Relaxed structures from a DFT study of La on Ti's site in a stack of monoclinic ZrO2(010) between TiN(001) electrodes with 5.5 more O per nm²

They can include metastable forms and reference structures, such as a clean host or a free molecule. Learned potentials proposed many of the starting structures, and made any amorphous part.

A periodic cell (LaN60O124Ti59Zr56), relaxed in r2SCAN:
300
Lattice="10.6607 0 0 3.6445 10.1684 0 0.5174 -0.2549 30.6042" pbc="T T T"
Ti 9.855 6.687 0.043
N 4.828 1.34 0.13
N 11.23 2.292 0.1
N 7.199 3.067 0.138
N 11.945 6.428 0.122
N 6.112 9.874 0.089
N 8.922 0.449 0.18
N 3.038 3.935 0.174
N 9.549 4.729 0.234
N 5.4 5.655 0.165
N 7.832 7.266 0.207
N 3.666 8.17 0.172
N 10.217 8.976 0.209
Ti 11.314 2.186 2.109
N 5.106 3.499 2.148
N 8.137 9.416 2.139
N 0.348 0.118 2.192
Ti 8.966 0.531 2.179
N 6.869 0.957 2.175
Ti 4.781 1.389 2.158
N 2.72 1.799 2.163
N 9.244 2.625 2.178
Ti 7.189 3.057 2.184
Ti 3.026 3.865 2.2
N 11.638 4.325 2.15
Ti 9.564 4.701 2.226
N 7.484 5.174 2.205
Ti 5.41 5.612 2.226
N 3.356 6.055 2.16
Ti 11.951 6.447 2.22
N 9.888 6.852 2.197
Ti 7.824 7.279 2.244
N 5.749 7.751 2.171
Ti 3.671 8.226 2.191
N 12.265 8.569 2.172
Ti 10.217 9.005 2.243
Ti 6.04 9.919 2.156
Ti 0.333 0.134 4.345
N 8.932 0.535 4.319
Ti 6.87 0.963 4.31
N 4.795 1.375 4.287
Ti 2.725 1.793 4.298
N 11.319 2.22 4.293
Ti 9.249 2.644 4.315
N 7.186 3.069 4.324
Ti 5.116 3.489 4.301
N 3.039 3.916 4.3
Ti 11.641 4.312 4.282
N 9.567 4.746 4.338
Ti 7.492 5.17 4.317
N 5.422 5.625 4.312
Ti 3.347 6.042 4.274
N 11.949 6.446 4.31
Ti 9.874 6.853 4.319
N 7.807 7.308 4.33
Ti 5.738 7.75 4.29
N 3.668 8.169 4.309
Ti 12.264 8.582 4.33
N 10.193 9.002 4.317
Ti 8.127 9.448 4.256
N 6.051 9.861 4.283
Ti 8.93 0.576 6.416
N 6.868 0.95 6.449
Ti 4.79 1.329 6.399
N 2.727 1.798 6.399
Ti 11.328 2.236 6.45
N 9.266 2.628 6.431
N 5.119 3.485 6.437
Ti 3.019 3.907 6.4
N 11.654 4.328 6.439
N 7.487 5.201 6.438
Ti 5.401 5.649 6.442
N 3.328 6.051 6.393
Ti 11.979 6.411 6.398
Ti 7.796 7.362 6.441
N 5.715 7.773 6.446
Ti 3.648 8.159 6.384
Ti 10.178 9.026 6.394
N 8.118 9.456 6.361
Ti 6.052 9.892 6.399
N 0.315 0.12 6.471
Ti 7.213 3.068 6.494
Ti 9.574 4.702 6.491
N 9.886 6.863 6.485
N 12.259 8.594 6.464
N 5.2 5.663 8.337
N 4.808 1.391 8.413
N 3.083 3.835 8.425
N 9.707 4.606 8.445
N 11.944 6.504 8.42
N 7.869 7.565 8.395
N 5.938 9.884 8.416
N 11.375 2.191 8.479
N 7.216 2.933 8.497
Ti 4.998 3.387 8.546
N 10.202 8.989 8.451
N 8.919 0.575 8.591
Ti 10.012 6.878 8.592
N 3.638 8.176 8.587
Ti 0.267 0.174 8.731
Ti 6.919 0.983 8.724
Ti 5.627 7.956 8.653
Ti 12.24 8.571 8.68
Ti 2.812 1.638 9.048
Ti 11.715 4.278 8.992
Ti 3.32 6.049 8.969
Ti 9.415 2.67 9.128
Ti 8.287 9.323 9.085
La 7.354 5.377 9.228
O 3.603 0.354 10.334
O 12.716 5.177 10.359
O 6.132 7.797 10.412
O 5.077 3.38 10.485
O 10.683 3.557 10.54
O 9.869 6.237 10.488
O 10.751 0.526 10.632
O 6.789 0.875 10.605
O 4.296 6.052 10.628
O 11.972 8.583 10.569
O 2.462 2.514 10.691
O 8.95 8.692 10.771
O 8.672 2.407 11.047
O 7.309 4.581 11.272
Zr 8.785 0.256 11.572
Zr 3.53 4.372 11.562
Zr 9.224 4.54 11.822
Zr 6.538 2.63 11.854
Zr 11.572 2.084 11.995
Zr 10.547 7.572 11.968
Zr 7.879 9.861 12.05
Zr 5.251 7.165 12.155
O 4.953 1.341 12.858
O 9.135 6.25 12.938
O 3.678 6.04 12.961
O 2.241 0.915 13.087
O 10.118 0.992 13.06
O 2.324 3.536 13.102
O 5.071 3.733 13.12
O 4.167 8.558 13.135
O 6.752 8.578 13.132
O 12.039 8.826 13.059
O 7.52 1.08 13.168
O 10.437 3.52 13.187
O 11.657 6.271 13.275
O 9.404 8.788 13.261
O 7.817 3.61 13.375
O 6.4 6.166 13.475
Zr 13.31 7.378 14.08
Zr 3.655 2.294 14.169
Zr 9.003 2.223 14.303
Zr 8.021 7.302 14.276
Zr 11.621 4.624 14.633
Zr 5.349 9.613 14.57
Zr 6.282 4.51 14.681
Zr 10.738 9.671 14.661
O 3.449 0.559 15.285
O 2.554 5.711 15.389
O 8.697 0.597 15.488
O 7.904 5.668 15.483
O 2.177 3.189 15.716
O 4.825 3.183 15.683
O 10.188 3.231 15.729
O 3.917 8.283 15.672
O 6.571 8.289 15.736
O 9.262 8.279 15.746
O 11.917 8.276 15.708
O 7.513 3.15 15.856
O 0.772 0.626 15.957
O 6.07 0.631 16.004
O 10.587 5.699 16.034
O 5.265 5.658 16.078
Zr 3.572 4.594 16.779
Zr 13.402 9.636 16.802
Zr 8.031 9.677 16.784
Zr 8.925 4.566 16.85
Zr 11.557 2.294 17.222
Zr 5.341 7.369 17.229
Zr 10.676 7.386 17.238
Zr 6.208 2.289 17.268
O 4.477 1.21 17.945
O 3.625 6.3 17.945
O 9.856 1.204 17.958
O 8.992 6.291 17.988
O 2.314 3.684 18.275
O 4.98 3.685 18.345
O 4.129 8.773 18.34
O 6.789 8.763 18.275
O 12.123 8.762 18.27
O 7.656 3.688 18.353
O 10.328 3.676 18.354
O 9.453 8.784 18.354
O 1.837 1.198 18.655
O 7.162 1.199 18.68
O 6.295 6.297 18.691
O 11.632 6.295 18.688
Zr 3.536 2.302 19.396
Zr 8.888 2.281 19.404
Zr 8.014 7.385 19.402
Zr 13.349 7.378 19.402
Zr 6.255 4.581 19.848
Zr 11.578 4.585 19.84
Zr 5.395 9.665 19.839
Zr 10.719 9.658 19.845
O 3.47 0.579 20.544
O 2.645 5.656 20.543
O 8.795 0.574 20.555
O 7.964 5.666 20.561
O 2.145 3.19 20.944
O 4.811 3.188 20.884
O 10.132 3.194 20.885
O 3.958 8.273 20.884
O 6.616 8.275 20.947
O 9.284 8.271 20.892
O 11.951 8.267 20.939
O 7.48 3.194 20.99
O 0.783 0.593 21.261
O 6.138 0.575 21.289
O 5.308 5.657 21.309
O 10.629 5.658 21.299
Zr 3.588 4.576 22.007
Zr 8.91 4.576 22.021
Zr 8.05 9.662 22.003
Zr 13.395 9.668 21.998
Zr 6.2 2.31 22.442
Zr 11.521 2.323 22.431
Zr 10.672 7.384 22.43
Zr 5.353 7.377 22.451
O 4.503 1.2 23.156
O 9.82 1.208 23.196
O 3.63 6.292 23.159
O 8.953 6.305 23.16
O 2.313 3.709 23.494
O 10.321 3.706 23.538
O 4.099 8.761 23.524
O 6.771 8.759 23.484
O 9.437 8.768 23.535
O 12.099 8.783 23.468
O 4.99 3.687 23.555
O 7.664 3.7 23.557
O 1.841 1.213 23.795
O 7.174 1.249 23.873
O 6.278 6.283 23.923
O 11.643 6.298 23.872
Zr 3.528 2.294 24.581
Zr 8.9 2.32 24.643
Zr 7.977 7.359 24.604
Zr 13.313 7.364 24.585
Zr 5.314 9.721 25.011
Zr 10.679 9.708 24.97
Zr 6.28 4.556 25.102
Zr 11.606 4.615 25.075
O 3.331 0.608 25.74
O 7.919 5.717 25.834
O 8.633 0.698 25.885
O 2.619 5.682 25.875
O 3.845 8.301 26.046
O 4.831 3.13 26.076
O 2.191 3.166 26.132
O 10.215 3.28 26.054
O 9.2 8.283 26.087
O 11.892 8.379 26.08
O 6.492 8.333 26.171
O 5.875 0.536 26.329
O 11.24 0.679 26.292
O 7.525 3.235 26.308
O 10.571 5.841 26.393
O 5.199 5.604 26.46
Zr 7.89 9.642 27.203
Zr 13.315 9.676 27.229
Zr 3.612 4.423 27.27
Zr 9.078 4.682 27.264
Zr 6.208 2.113 27.546
Zr 5.121 7.34 27.512
Zr 11.55 2.262 27.621
Zr 10.589 7.647 27.579
O 4.422 1.135 28.364
O 4.212 8.943 28.449
O 10.021 3.325 28.576
O 2.042 3.813 28.612
O 12.259 8.396 28.629
O 2.072 0.835 28.656
O 7.433 0.971 28.681
O 10.2 0.989 28.679
O 5.268 3.521 28.689
O 7.757 4.861 28.748
O 3.89 6.008 28.651
O 9.154 8.8 28.658
O 10.135 6.172 28.801
O 6.581 7.651 28.774
Ti 0.752 -0.096 29.945
Ti 3.354 1.254 30.031
Ti 9.783 2.413 30.24
Ti 7.377 0.78 30.477
Ti 12.287 4.045 30.491
Ti 7.947 4.916 30.505
Ti 12.669 8.331 30.532
Ti 5.512 3.367 30.559
Ti 3.875 5.923 30.556
Ti 6.344 7.479 30.595
Ti 8.8 9.048 30.566
